Relaxed structures: P-6m2 GaSe(0001) on P-3m1 La2O3(0001)

1 cell of GaSe(0001) on 1 of La2O3(0001), with [2-1-10] along [11-20]; the film is strained by +4.4% and +4.4% in the plane and −2.8% along its normal. The learned potential PET-MAD placed the film on the substrate, for up to three pairs of terminations. DFT then relaxed up to 6 Å on each side of the interface, with the rest of the substrate held and the rest of the film rigid, and the same atoms of each slab alone.

The interface (8 Ga, 6 La, 9 O and 8 Se atoms), relaxed in r2SCAN+rVV10:
31
Lattice="3.9241 0 0 -1.9621 3.3984 0 0 0 60.48" pbc="T T F"
O -0.001 2.262 6.637
La 1.959 1.127 7.265
O 0.003 0.007 8.8
La -0.003 2.263 10.294
O 1.964 1.134 10.967
O 0 2.266 12.733
La 1.962 1.133 13.391
O 0 0 14.882
La 0 2.266 16.372
O 1.962 1.133 17.031
O 0 2.267 18.813
La 1.96 1.133 19.473
O 0.001 0.004 20.956
La -0.003 2.27 22.46
O 1.961 1.137 23.082
Se -0.006 2.289 25.84
Ga -0.006 0.024 26.905
Ga -0.006 0.025 29.344
Se -0.006 2.291 30.422
Se -0.002 0.032 33.602
Ga 1.961 1.165 34.688
Ga 1.961 1.165 37.123
Se -0.001 0.033 38.209
Se -0.01 2.291 41.391
Ga -0.009 0.025 42.482
Ga -0.006 0.025 44.918
Se -0.006 2.291 46.007
Se -0.002 0.032 49.187
Ga 1.962 1.166 50.277
Ga 1.956 1.165 52.724
Se -0.006 0.034 53.815

The strained slab of P-6m2 GaSe(0001) alone (8 Ga and 8 Se atoms), relaxed in r2SCAN+rVV10:
16
Lattice="3.9241 0 0 -1.9621 3.3984 0 0 0 43.2" pbc="T T F"
Se -0.009 2.3 7.591
Ga -0.01 0.034 8.681
Ga -0.011 0.032 11.127
Se -0.01 2.299 12.216
Se -0.005 0.041 15.395
Ga 1.957 1.173 16.481
Ga 1.958 1.173 18.916
Se -0.004 0.041 20.003
Se -0.014 2.299 23.185
Ga -0.013 0.034 24.276
Ga -0.01 0.034 26.712
Se -0.01 2.299 27.801
Se -0.005 0.041 30.981
Ga 1.958 1.174 32.071
Ga 1.953 1.174 34.518
Se -0.009 0.042 35.609

The interface (8 Ga, 6 La, 9 O and 8 Se atoms), relaxed in r2SCAN+rVV10:
31
Lattice="3.9241 0 0 -1.9621 3.3984 0 0 0 60.48" pbc="T T F"
O -0.001 2.262 6.637
La 1.959 1.127 7.265
O 0.003 0.007 8.8
La -0.003 2.263 10.294
O 1.964 1.134 10.967
O 0 2.266 12.733
La 1.962 1.133 13.391
O 0 0 14.882
La 0 2.266 16.372
O 1.962 1.133 17.031
O 0 2.266 18.813
La 1.962 1.133 19.473
O 0.001 0.002 20.956
La -0.002 2.267 22.46
O 1.962 1.134 23.081
Se 0.006 2.279 25.841
Ga 0.006 0.014 26.905
Ga 0.007 0.014 29.344
Se 0.007 2.28 30.421
Se 1.959 1.14 33.603
Ga -0.002 2.272 34.694
Ga 0.001 2.273 37.13
Se 1.963 1.14 38.219
Se 0.006 2.28 41.399
Ga 0.006 0.014 42.485
Ga 0.007 0.014 44.92
Se 0.007 2.28 46.007
Se 1.959 1.14 49.189
Ga -0.002 2.273 50.278
Ga -0.007 2.273 52.725
Se 1.955 1.141 53.816

The strained slab of P-6m2 GaSe(0001) alone (8 Ga and 8 Se atoms), relaxed in r2SCAN+rVV10:
16
Lattice="3.9241 0 0 -1.9621 3.3984 0 0 0 43.2" pbc="T T F"
Se 0.009 2.284 7.592
Ga 0.009 0.018 8.682
Ga 0.007 0.018 11.126
Se 0.008 2.284 12.214
Se 1.961 1.144 15.396
Ga -0.001 2.277 16.486
Ga 0.002 2.277 18.923
Se 1.964 1.144 20.012
Se 0.007 2.284 23.191
Ga 0.007 0.018 24.277
Ga 0.008 0.019 26.712
Se 0.008 2.284 27.799
Se 1.961 1.144 30.981
Ga 0 2.278 32.071
Ga -0.006 2.277 34.517
Se 1.957 1.146 35.608
